Relaxed structures from a DFT study of gaseous WOCl; name: chlorooxotungsten

They can include metastable forms and fragments. An ion may have rearranged or come apart. Learned potentials proposed many of the starting structures.

The neutral form of WOCl (1 Cl, 1 O and 1 W atoms, quartet), relaxed in ωB97X-D3(BJ):
3
pbc="F F F"
W -0.161 0.438 -0.147
O -0.785 0.827 1.37
Cl 0.947 -1.266 -1.223

The cation of WOCl (1 Cl, 1 O and 1 W atoms, charge +1, triplet), relaxed in ωB97X-D3(BJ):
3
pbc="F F F"
W -0.159 0.62 -0.373
O -0.658 0.665 1.19
Cl 0.817 -1.284 -0.818

The anion of WOCl (1 Cl, 1 O and 1 W atoms, charge -1, triplet), relaxed in ωB97X-D3(BJ):
3
pbc="F F F"
W -0.324 0.032 0.085
O -0.8 1.197 1.254
Cl 1.124 -1.229 -1.339
